Relaxed point defects in GaBeAgTe3 (Cc)

Each is one defect in a periodic cell, named by the atoms that it adds and removes. Nearby atoms may have rearranged, and its site needn't be the most stable one. Unless it was free, the lattice is the bulk crystal's, which may come from another functional.

One Ag vacancy (Ag7Be8Ga8Te24, charge -1), relaxed in r2SCAN+rVV10:
47
Lattice="-6.3318 6.3545 7.0383 -6.3318 -6.3545 7.0383 8.5488 6.3545 6.767" pbc="T T T"
Ga -1.293 -1.107 3.442
Te 1.338 3.035 4.178
Te -2.732 0.943 4.341
Ag 1.118 3.154 6.922
Be 4.841 5.371 6.861
Ga -2.63 1.19 7.009
Be -2.705 5.308 6.974
Ga -6.357 -5.261 7.088
Te -3.892 3.33 7.613
Te 3.782 3.325 7.591
Te 7.218 5.278 7.561
Te -4.017 -0.951 7.828
Te -0.335 5.378 7.761
Te -0.163 0.901 7.904
Te 3.568 7.251 7.86
Ag -3.945 3.208 10.328
Ag 3.54 3.195 10.331
Be 3.428 7.417 10.338
Be -7.691 0.992 10.441
Be -0.244 1.006 10.382
Ga -0.189 5.243 10.419
Be -3.966 7.355 10.447
Ag -7.666 -3.156 10.544
Ga -3.894 -1.108 10.481
Ag -0.086 9.541 10.47
Te -1.311 3.033 11.122
Te 2.111 0.965 11.183
Te -5.334 0.972 11.304
Te -8.677 3.031 11.283
Te 2.273 5.452 11.328
Te -1.61 7.323 11.261
Te 2.485 9.381 11.336
Te -1.435 -0.902 11.407
Te -8.899 -0.875 11.524
Te -5.172 5.45 11.454
Be 2.145 5.391 13.817
Ag -1.532 3.161 13.863
Be -5.284 5.352 13.926
Ga -1.427 7.458 13.931
Ga -5.221 1.103 13.961
Ag -8.925 3.161 14.022
Te 1.129 3.337 14.566
Te -6.272 3.317 14.757
Te -2.932 5.403 14.751
Te 1.051 7.366 14.75
Te -10.198 0.904 15.014
Ga -2.832 5.171 17.414

One Ag vacancy (Ag7Be8Ga8Te24, charge +1), relaxed in r2SCAN+rVV10:
47
Lattice="-6.3318 6.3545 7.0383 -6.3318 -6.3545 7.0383 8.5488 6.3545 6.767" pbc="T T T"
Ga -1.276 -1.099 3.433
Te 1.327 3.044 4.166
Te -2.712 0.943 4.329
Ag 1.122 3.145 6.9
Be -2.721 5.327 6.937
Be 4.839 5.378 6.886
Ga -2.623 1.104 6.978
Ga -6.363 -5.284 7.096
Te -3.962 3.288 7.487
Te 3.773 3.311 7.604
Te 7.218 5.259 7.565
Te -4.025 -0.987 7.84
Te -0.352 5.361 7.762
Te -0.168 0.898 7.907
Te 3.566 7.25 7.889
Te -3.876 7.243 7.988
Ag -3.988 3.217 10.244
Ag 3.549 3.215 10.325
Be -7.681 1 10.449
Be -0.258 1.003 10.383
Ga -0.184 5.28 10.416
Be 3.46 7.398 10.367
Ag -7.665 -3.145 10.498
Ga -3.889 -1.088 10.492
Be -3.957 7.35 10.458
Ag -0.058 9.567 10.511
Te -1.37 3.055 11.049
Te 2.096 0.997 11.19
Te -5.336 0.982 11.318
Te -8.678 3.045 11.312
Te 2.272 5.459 11.343
Te -1.602 7.337 11.291
Te -1.438 -0.885 11.437
Te 2.548 9.423 11.407
Te -8.883 -0.864 11.516
Te -5.17 5.45 11.465
Ag -1.562 3.143 13.802
Be 2.14 5.395 13.83
Be -5.278 5.356 13.936
Ga -5.21 1.061 13.968
Ag -8.891 3.133 14.041
Ga -1.409 7.441 13.954
Te 1.086 3.322 14.527
Te -6.249 3.296 14.813
Te -2.927 5.394 14.761
Te 1.065 7.372 14.767
Ga -2.803 5.258 17.41

One Ag vacancy (Ag15Be16Ga16Te48, atomic moments summing to 0.6 μB), relaxed in r2SCAN+rVV10:
95
Lattice="-14.8806 0 0.2714 5.2233 0 -13.941 -4.8286 -12.709 -6.8348" pbc="T T T"
Te -4.551 -11.823 -19.716
Te -12.004 -11.817 -19.564
Ag -0.942 -9.485 -17.252
Be -4.662 -11.702 -17.245
Ga -4.628 -7.45 -17.177
Be -12.104 -11.707 -17.09
Ag -8.366 -9.497 -17.13
Ga -12.061 -7.462 -17.053
Te 1.408 -5.372 -16.519
Te -2.303 -11.737 -16.432
Te -5.702 -9.684 -16.449
Te -9.744 -11.726 -16.29
Te -13.153 -9.685 -16.312
Te -2.155 -7.213 -16.281
Te -6.046 -5.357 -16.345
Te -9.584 -7.239 -16.147
Ga 1.527 -5.229 -13.852
Be 1.474 -1.001 -13.905
Ga -2.216 -11.612 -13.765
Be -2.26 -7.333 -13.804
Ag -2.238 -3.204 -13.794
Ag -5.957 -9.566 -13.705
Be -9.699 -7.363 -13.674
Ga -5.933 -5.239 -13.68
Ag -9.643 -3.202 -13.68
Be -5.985 -1.004 -13.727
Ga -9.69 -11.638 -13.605
Ag -13.41 -9.573 -13.566
Te 0.427 -3.013 -13.106
Te 3.836 -0.974 -13.086
Te -3.291 -9.372 -13.035
Te 0.111 -7.319 -13.023
Te -10.747 -9.385 -12.889
Te -7.336 -7.332 -12.873
Te -6.999 -3.021 -12.88
Te -3.622 -0.985 -12.927
Te -3.461 -5.444 -12.764
Te -7.185 -11.821 -12.743
Te -10.878 -5.461 -12.67
Te -14.616 -11.844 -12.587
Ag 0.183 -3.142 -10.365
Be -7.282 -11.709 -10.272
Ag -3.542 -9.491 -10.295
Be -3.567 -5.316 -10.282
Ga -3.522 -1.13 -10.258
Ga -7.231 -7.455 -10.203
Be -10.98 -5.343 -10.193
Be -14.733 -11.721 -10.12
Ag -10.99 -9.514 -10.145
Ga -14.651 -7.477 -10.09
Ag -7.13 -3.148 -10.127
Ga -10.934 -1.114 -10.143
Te -4.921 -11.725 -9.462
Te -8.318 -9.685 -9.478
Te -1.182 -5.391 -9.539
Te -8.622 -5.367 -9.368
Te -12.039 -3.332 -9.41
Te -1.029 -0.875 -9.398
Te -12.369 -11.758 -9.329
Te -15.757 -9.689 -9.347
Te -4.753 -7.236 -9.305
Te -4.504 -3.318 -9.265
Te -12.181 -7.233 -9.181
Te -8.46 -0.887 -9.231
Ga -1.125 -5.21 -6.873
Be -1.199 -1.027 -6.931
Ga -4.827 -11.575 -6.791
Be -4.89 -7.3 -6.818
Ga -12.256 -11.608 -6.663
Ag -8.578 -9.541 -6.735
Be -12.31 -7.338 -6.71
Ga -8.467 -5.232 -6.691
Ag -12.272 -3.199 -6.662
Be -8.525 -1.003 -6.741
Ag -16 -9.567 -6.603
Te -2.432 -3.031 -6.337
Te -5.915 -9.345 -6.052
Te 1.173 -0.992 -6.118
Te -2.501 -7.329 -6.049
Te -9.621 -3.021 -5.996
Te -6.143 -1.109 -6.037
Te -13.335 -9.373 -5.93
Te -9.947 -7.296 -5.896
Te -5.98 -5.327 -5.879
Te -13.526 -5.45 -5.696
Ag -2.487 -3.137 -3.576
Be -6.176 -5.352 -3.424
Ga -6.128 -1.119 -3.387
Be -13.634 -5.342 -3.225
Ag -9.861 -3.144 -3.25
Ga -13.584 -1.11 -3.185
Te -7.199 -3.332 -2.58
Te -14.735 -3.325 -2.5
Te -3.656 -0.891 -2.441
Te -11.111 -0.902 -2.263
